Relaxed structures: amorphous Fe80B13Hf7

A learned potential made each cell by melting and quenching, and DFT then relaxed it at 0 K.

A cell of the glass, with its volume free (B14Fe83Hf7), relaxed in r2SCAN:
104
Lattice="10.6797 0 0 0 10.6797 0 0 0 10.6797" pbc="T T T"
Fe 7.995 0.744 0.244
Fe 3.782 3.182 0.261
Fe 5.538 1.301 0.424
Fe 5.268 5.252 0.549
Fe 6.807 3.296 0.552
Fe 3.717 9.563 0.602
Fe 0.009 1.377 0.731
Fe 8.083 8.995 0.742
Fe 9.276 3.222 0.813
B 8.205 4.929 0.782
B 6.385 10.239 1.08
Fe 5.865 8.014 1.161
Fe 1.333 10.083 1.184
Fe 3.099 1.153 1.289
Fe 1.096 3.48 1.286
Fe 3.668 6.953 1.364
Fe 10.391 8.051 1.567
Fe 1.3 6.013 1.74
Fe 8.076 6.78 2.001
Fe 9.676 10.449 2.145
Fe 3.227 4.651 2.215
Fe 9.847 5.114 2.272
Fe 4.925 10.651 2.438
Fe 2.078 8.296 2.473
B 2.669 2.687 2.644
Hf 5.04 2.96 2.681
Fe 7.52 4.363 2.717
Hf 7.499 1.372 2.758
B 2.776 10.28 2.782
Fe 5.315 5.806 3.016
Fe 6.885 9.397 2.973
Fe 1.201 1.241 3.093
Fe 9.741 2.732 3.194
Fe 4.386 8.47 3.236
B 3.424 1.204 3.306
Fe 2.844 6.433 3.693
Fe 0.394 6.876 3.699
Fe 9.092 8.5 3.753
Fe 0.731 9.66 3.886
Hf 1.149 4.125 4.002
Fe 6.779 7.384 4.072
B 8.083 3.249 4.356
Fe 9.564 0.56 4.455
Fe 5.434 0.732 4.572
B 4.658 6.946 4.713
Fe 6.178 3.81 4.841
Fe 3.097 2.496 4.864
Fe 3.899 4.806 4.945
Hf 8.951 5.531 5.019
Fe 3.137 10.647 4.994
Fe 7.514 10.066 5.11
Fe 2.627 8.271 5.18
Fe 5.373 8.815 5.518
Fe 0.836 1.485 5.585
Fe 9.681 2.974 5.598
Fe 0.078 7.918 5.66
B 9.494 9.55 5.73
Fe 7.417 1.855 5.812
Fe 1.571 5.959 5.98
Fe 6.172 6.107 6.014
Fe 8.307 7.761 6.195
Fe 1.281 9.936 6.445
Fe 1.661 3.531 6.695
Hf 4.862 2.161 6.778
Fe 4.023 7.023 6.768
Fe 9.158 0.694 6.931
B 8.172 9.554 7.041
Fe 7.063 3.952 7.108
Fe 4.23 4.679 7.225
Fe 6.274 10.532 7.193
Fe 2.458 1.14 7.418
B 10.505 2.334 7.437
Fe 3.878 9.589 7.36
B 8.658 2.671 7.506
Fe 10.08 4.371 7.628
Fe 10.398 6.687 7.606
Fe 1.898 7.865 7.633
Fe 8.152 6.06 7.845
Fe 6.414 8.105 7.776
Fe 10.195 9.14 7.759
Fe 2.044 5.521 8.319
Fe 0.381 0.593 8.419
Fe 5.923 5.671 8.511
Fe 7.025 1.666 8.615
Fe 3.029 3.175 8.715
Fe 8.07 10.085 8.968
Fe 4.245 0.997 9.148
Fe 2.089 9.658 9.141
Fe 5.519 3.376 9.178
B 0.365 8.001 9.199
Fe 9.392 1.944 9.327
Fe 8.144 4.054 9.34
Fe 8.89 7.838 9.298
Fe 0.739 3.229 9.371
B 4.101 4.873 9.369
Hf 4.249 7.46 9.467
Fe 5.771 9.91 9.733
B 6.86 8.262 9.827
Fe 1.983 1.258 10.028
Hf 10.292 5.692 10.206
Fe 10.221 9.817 10.275
Fe 7.266 6.366 10.351
Fe 2.518 5.244 10.59
Fe 1.735 7.706 10.641

A cell of the glass, with its volume free (B12Fe78Hf7), relaxed in r2SCAN:
97
Lattice="10.4344 0 0 0 10.4344 0 0 0 10.4344" pbc="T T T"
Fe 10.38 4.13 0.118
Fe 6.189 7.702 0.122
B 1.977 8.598 0.054
Fe 4.647 9.956 0.443
Fe 2.234 2.735 0.539
Fe 3.819 7.519 0.548
B 3.27 5.185 0.627
B 4.452 1.932 0.708
Fe 1.532 0.048 0.792
Fe 5.408 5.481 0.812
Fe 1.623 6.684 0.839
Fe 9.569 10.221 0.836
Fe 6.329 3.306 1.231
Fe 9.819 6.148 1.442
Fe 8.148 7.972 1.364
Fe 0.143 2.067 1.569
B 6.265 9.31 1.634
Fe 6.041 0.972 1.806
Fe 3.991 3.589 1.846
Fe 1.555 4.566 1.949
Fe 8.859 3.68 1.971
Fe 3.308 0.905 2.093
Fe 8.329 1.303 2.338
Fe 7.402 5.496 2.326
Hf 2.645 8.776 2.527
Fe 3.509 5.952 2.56
Fe 10.201 8.147 2.72
Hf 5.634 7.394 2.967
B 0.308 3.443 3.071
Fe 7.748 9.522 3.131
Fe 2.108 2.38 3.383
Hf 0.186 0.289 3.526
Fe 5.478 4.578 3.497
Fe 9.836 5.216 3.558
Fe 1.509 6.566 3.604
Fe 4.97 9.966 3.572
Fe 4.759 2.126 3.703
B 3.371 4.032 3.711
B 6.635 0.772 3.801
Fe 7.137 2.797 3.787
Fe 8.162 7.155 3.929
Fe 9.555 2.617 4.413
Fe 1.476 4.374 4.593
Fe 2.789 0.293 4.807
Fe 7.921 4.785 4.827
Fe 1.183 8.608 4.808
Fe 3.735 8.097 4.86
Fe 3.864 5.549 5.039
Fe 8.267 0.682 5.111
Fe 9.242 8.875 5.118
Fe 10.217 6.675 5.336
Fe 6.072 6.189 5.613
Fe 5.883 1.301 5.677
Fe 3.482 3.009 5.659
Hf 6.666 8.825 5.749
Fe 1.112 2.276 5.831
B 7.849 2.781 5.802
Fe 5.96 3.788 6.013
Fe 9.942 4.341 6.098
Fe 0.332 10.414 6.363
Fe 4.475 9.881 6.56
Fe 8.284 6.608 6.693
Hf 1.857 5.797 6.752
Fe 2.249 8.746 6.827
B 8.704 9.932 6.867
Fe 4.255 7.277 7.038
Fe 9.094 1.795 7.131
Fe 2.645 0.719 7.296
Fe 10.284 8.243 7.34
Fe 4.244 4.668 7.396
B 6.969 2.419 7.5
Fe 8.045 4.246 7.481
B 0.694 1.476 7.73
Fe 4.748 2.133 7.652
Fe 6.946 0.339 7.833
Fe 2.367 2.989 8.047
Fe 6.306 6.348 8.099
Fe 0.013 3.544 8.224
Fe 10.11 6.001 8.372
B 4.792 0.176 8.53
Fe 5.692 8.716 8.484
Fe 8.065 8.279 8.606
Fe 1.767 7.362 8.845
Fe 9.347 10.353 8.763
Fe 6.154 3.947 8.888
Fe 3.437 9.071 8.923
Fe 1.157 9.823 8.934
Fe 4.045 6.134 9.192
Fe 1.909 4.895 9.476
Fe 3.23 1.103 9.616
Fe 5.8 1.556 9.697
Fe 0.513 1.677 9.704
Fe 4.108 3.573 9.808
Hf 8.308 2.25 9.927
Hf 8.018 5.536 10.05
Fe 10.171 8.062 10.161
Fe 7.301 10.014 10.414

A cell of the glass, with its volume free (B14Fe82Hf7), relaxed in r2SCAN:
103
Lattice="10.6198 0 0 0 10.6198 0 0 0 10.6198" pbc="T T T"
Hf 8.907 0.266 0.062
Fe 4.476 7.284 0.225
Fe 7.334 8.691 0.225
B 7.836 2.493 0.265
Fe 9.13 6.977 0.45
Fe 5.072 9.672 0.438
Fe 6.156 1.115 0.498
Fe 10.495 4.821 0.718
Hf 2.438 8.99 0.828
Fe 7.994 4.515 0.926
B 6.332 3.195 1.042
Fe 0.969 6.84 0.982
Fe 4.862 4.703 1.057
Hf 2.359 3.064 1.188
Fe 0.991 0.773 1.417
Fe 10.009 2.656 1.478
Fe 10.564 9.125 1.714
B 6.082 8.311 1.844
Fe 2.982 6.266 1.981
Fe 3.755 0.577 2.051
Fe 7.706 2.27 2.318
Fe 7.478 6.609 2.273
Fe 5.126 2.399 2.537
Fe 8.259 8.824 2.5
Fe 5.241 6.456 2.586
Fe 6.48 10.477 2.568
Fe 10 6.859 2.715
Fe 4.192 8.808 2.733
Fe 6.431 4.337 3.007
Fe 8.907 4.716 3.041
Fe 0.819 4.826 3.054
Hf 9.395 0.583 3.238
Fe 1.186 2.418 3.454
Fe 1.735 7.709 3.485
B 9.862 3.027 3.555
Hf 3.629 4.525 3.84
Hf 1.862 10.402 3.825
B 3.764 7.038 3.905
Fe 6.078 8.205 4.025
Fe 10.131 8.914 4.168
Fe 3.522 1.942 4.346
Fe 4.88 0.005 4.411
Fe 8.384 7.208 4.519
Fe 8.008 2.637 4.615
Fe 7.623 9.708 4.982
Fe 5.657 2.952 5.083
Fe 7.437 5.176 5.113
Fe 0.12 6.737 5.075
Fe 9.878 4.505 5.23
Fe 3.623 8.569 5.24
Fe 5.262 6.227 5.258
B 1.742 1.82 5.361
Fe 10.307 2.179 5.431
Fe 1.588 3.966 5.671
Fe 2.453 6.482 5.733
Fe 9.62 0.037 5.934
Fe 1.127 9.135 6.041
B 4.929 1.256 6.219
B 5.955 4.512 6.33
Fe 6.985 1.091 6.404
Fe 6.959 7.675 6.5
Fe 9.307 8.417 6.455
Fe 3.189 10.59 6.489
Fe 5.492 9.624 6.624
Fe 3.265 2.398 6.694
Fe 3.996 4.699 6.711
B 0.535 5.519 6.771
Fe 9.095 6.059 6.961
Fe 1.012 1.145 7.139
Hf 8.087 3.518 7.153
B 2.746 8.445 7.233
Fe 4.369 7.089 7.422
Fe 0.666 7.489 7.58
Fe 5.435 3.039 7.712
Fe 0.207 3.601 7.695
Fe 9.356 1.424 7.887
Fe 6.529 5.733 7.858
Fe 7.712 9.914 7.88
Fe 2.169 5.196 8.015
B 2.723 1 8.337
Fe 10.132 9.895 8.309
Fe 4.875 0.839 8.44
Fe 1.784 9.772 8.58
Fe 8.581 7.692 8.736
Fe 6.089 8.188 8.838
Fe 2.753 3.021 8.899
Fe 3.996 9.259 8.875
Fe 7.192 1.607 8.959
Fe 4.521 5.269 9.195
Fe 8.57 5.282 9.226
Fe 0.197 5.847 9.186
Fe 2.535 7.328 9.187
Fe 0.784 1.605 9.633
B 6.454 10.269 9.56
Fe 9.423 3.1 9.677
B 0.964 3.837 9.705
Fe 6.682 3.888 9.654
Fe 0.155 8.291 9.91
Fe 3.052 0.733 10.332
Fe 4.678 2.705 10.251
B 0.661 10.252 10.331
Fe 6.677 6.347 10.441
Fe 2.457 5.276 10.451

A cell of the glass, with its volume free (B12Fe78Hf7), relaxed in r2SCAN:
97
Lattice="10.4586 0 0 0 10.4586 0 0 0 10.4586" pbc="T T T"
Fe 1.982 10.071 0.064
Fe 7.353 3.871 0.323
Hf 0.706 2.006 0.426
Hf 0.723 7.783 0.563
Fe 2.982 3.76 0.703
Fe 4.433 10.129 0.742
Fe 9.695 10.306 0.819
Fe 0.911 5.094 1.286
B 7.445 7.645 1.275
Fe 6.992 9.73 1.409
Fe 7.883 1.524 1.518
Fe 9.037 6.021 1.504
B 2.996 8.823 1.53
Fe 6.447 5.936 1.614
Fe 5.091 7.931 1.578
Fe 5.082 4.157 1.748
Hf 3.267 6.159 1.842
Fe 5.267 1.867 1.893
Fe 9.39 3.593 1.969
Fe 2.732 1.24 2.11
Fe 9.031 8.563 2.408
Fe 1.16 9.857 2.395
Fe 10.07 1.23 2.783
Fe 1.358 3.394 2.841
Fe 7.212 3.767 2.834
B 10.315 5.173 3.127
Fe 0.283 7.253 3.2
Hf 4.913 10.01 3.25
Fe 6.687 7.837 3.327
Fe 2.583 8.133 3.386
B 8.402 2.236 3.484
Fe 3.519 4.045 3.586
Fe 7.849 10.331 3.571
B 5.448 3.28 3.746
Fe 8.276 5.893 3.777
Fe 5.521 5.472 3.914
Fe 3.84 1.829 4.142
Fe 1.792 5.698 4.078
Fe 6.549 1.675 4.312
Fe 1.288 1.577 4.373
Fe 9.933 3.579 4.417
Fe 10.408 9.534 4.472
Fe 2.585 10.12 4.649
Fe 8.455 8.087 4.984
B 6.444 9.04 5.005
Fe 9.321 1.334 5.064
Fe 4.4 8.078 5.054
Fe 10.272 6.067 5.273
Fe 1.956 3.799 5.545
Hf 7.504 3.894 5.573
Fe 1.898 7.919 5.646
Fe 3.694 5.71 5.691
Fe 6.37 6.867 5.675
Fe 5.137 0.296 5.75
Fe 4.861 3.011 5.877
B 0.413 2.297 6.149
Fe 7.915 10.209 6.055
Fe 2.718 1.632 6.366
B 6.697 1.616 6.402
Fe 0.666 0.119 6.566
Fe 10.228 8.276 6.698
Fe 10.249 4.289 6.806
Fe 8.449 6.285 6.755
Fe 3.247 9.634 6.808
Fe 1.595 6.105 7.065
Fe 5.832 8.91 7.051
Fe 5.473 4.88 7.203
Fe 8.914 1.955 7.252
Fe 3.949 7.206 7.763
Fe 4.689 1.416 7.876
Fe 6.499 6.681 8.043
Fe 8.263 8.549 8.029
Fe 7.106 0.374 8.146
Fe 6.578 2.832 8.094
Hf 3.146 3.867 8.117
Fe 0.563 2.632 8.27
Fe 8.321 4.346 8.257
Fe 1.656 8.51 8.36
Fe 2.054 0.739 8.472
B 0.851 4.808 8.483
Fe 10.042 6.596 8.607
Fe 10.016 10.346 8.829
Fe 4.067 9.87 8.917
B 6.457 4.781 9.057
Fe 8.614 1.992 9.645
Fe 2.176 6.029 9.578
Hf 6.145 8.545 9.724
Fe 5.127 3.37 9.871
B 1.443 4.073 9.891
Fe 4.834 5.845 9.946
Fe 7.822 6.252 9.921
Fe 9.855 4.479 10.003
B 7.996 10.403 10.038
Fe 6.151 1.123 10.186
Fe 3.546 1.617 10.195
Fe 3.4 7.969 10.151
Fe 8.738 8.388 10.337
